Relaxed surfaces of CdMgTe2 (I-42d)

Miller indices refer to the conventional cell with roughly a = 6.5 Å, c = 12.9 Å. A slab's termination, or an adsorbate's site, needn't be the most stable one. Unless it was free, the lattice is the bulk crystal's, which may come from another functional.

A (110) slab (6 Cd, 6 Mg and 12 Te atoms), relaxed in r2SCAN+rVV10:
24
Lattice="7.9397 0 0 -2.6648 7.4791 0 0 0 25.8745" pbc="T T F"
Te -0.071 2.82 7.025
Te 2.619 6.577 6.958
Mg 7.642 0.21 7.778
Cd 2.313 3.966 7.816
Cd 1.421 7.404 9.347
Mg -1.247 3.677 9.37
Te -1.256 6.463 9.539
Te 4.066 2.755 9.605
Te 0.081 2.778 11.694
Te 2.69 6.47 11.744
Mg 2.722 3.68 11.874
Cd -2.581 7.422 11.873
Cd -1.248 3.683 14.002
Mg 1.389 7.42 14.001
Te 4.022 2.73 14.131
Te -1.252 6.518 14.181
Te 0.076 2.724 16.336
Te 2.734 6.495 16.27
Cd 2.753 3.664 16.528
Mg -2.579 7.417 16.505
Cd 3.645 0.226 18.058
Mg 6.31 3.949 18.096
Te -1.404 6.56 18.85
Te 3.951 2.837 18.916

A (102) slab (10 Cd, 10 Mg and 20 Te atoms), relaxed in r2SCAN+rVV10:
40
Lattice="6.4715 0 0 0 18.328 0 0 0 23.5984" pbc="T T F"
Te 4.818 2.316 6.976
Te 4.837 6.877 7.009
Te 4.779 16.041 7.019
Te 4.792 11.434 7.053
Mg 6.125 4.589 7.726
Mg 6.12 9.162 7.745
Cd 6.102 0.009 7.788
Cd 6.092 13.746 7.809
Cd 3.421 2.314 9.408
Cd 3.421 6.874 9.43
Mg 3.376 11.448 9.424
Mg 3.372 16.05 9.403
Te 1.721 4.592 9.521
Te 1.751 9.179 9.498
Te 1.796 13.749 9.532
Te 1.769 0.001 9.557
Te 4.943 16.084 11.749
Mg 0.132 0.013 11.799
Te 4.992 2.303 11.799
Mg 0.132 4.593 11.799
Te 4.943 6.85 11.849
Cd 0.11 9.174 11.799
Te 4.898 11.467 11.799
Cd 0.11 13.76 11.799
Te 1.769 4.605 14.042
Te 1.721 0.014 14.078
Te 1.796 9.185 14.067
Te 1.751 13.755 14.1
Cd 3.421 2.292 14.191
Mg 3.372 6.884 14.195
Mg 3.376 11.485 14.174
Cd 3.421 16.06 14.168
Cd 6.102 4.597 15.81
Cd 6.092 9.188 15.789
Mg 6.125 0.017 15.873
Mg 6.12 13.772 15.853
Te 4.792 11.5 16.546
Te 4.818 2.29 16.622
Te 4.779 6.893 16.579
Te 4.837 16.057 16.59

A (100) slab (8 Cd, 8 Mg and 16 Te atoms), relaxed in r2SCAN+rVV10:
32
Lattice="6.4715 0 0 0 12.9767 0 0 0 27.3231" pbc="T T F"
Cd 3.285 3.209 8.633
Te 5.144 5.086 8.72
Te 1.511 7.99 8.705
Te 1.383 1.383 8.787
Te 4.907 11.496 8.785
Mg 3.234 9.698 9.866
Cd 3.176 6.391 10.306
Cd 6.468 9.735 10.303
Mg 3.263 0.05 10.398
Mg 0.028 3.256 10.375
Te 4.824 1.717 12.012
Te 1.732 11.278 12.047
Te 1.629 4.808 12.068
Te 4.729 8.167 12.052
Cd 6.45 0.026 13.545
Mg 6.46 6.501 13.502
Cd 3.214 3.219 13.778
Mg 3.224 9.72 13.821
Te 1.588 1.528 15.311
Te 4.968 4.943 15.276
Te 1.494 8.054 15.271
Te 4.864 11.413 15.255
Mg 0.028 3.195 16.925
Mg 3.264 12.965 16.948
Cd 3.232 6.486 17.02
Cd 6.412 9.83 17.017
Mg 6.47 6.523 17.457
Te 4.619 1.862 18.537
Te 1.671 4.725 18.538
Te 4.747 8.231 18.618
Te 1.908 11.135 18.603
Cd 0.049 0.036 18.69

A (001) slab (4 Cd, 4 Mg and 8 Te atoms), relaxed in r2SCAN+rVV10 with the first 6 atoms held:
16
Lattice="6.4715 0 0 0 6.4715 0 0 0 27.3567" pbc="T T F"
Te 4.854 1.579 12.056
Te 1.618 4.892 12.056
Mg 0 0 13.678
Cd 3.236 3.236 13.678
Te 1.579 1.618 15.3
Te 4.892 4.854 15.3
Cd 0 0 8.691
Te 1.879 1.84 8.753
Te 4.593 4.631 8.753
Mg 3.236 0 10.414
Cd 0 3.236 10.413
Mg 0 3.236 16.988
Cd 3.236 0 17.067
Mg 3.236 3.236 17.53
Te 4.995 1.549 18.58
Te 1.476 4.922 18.58
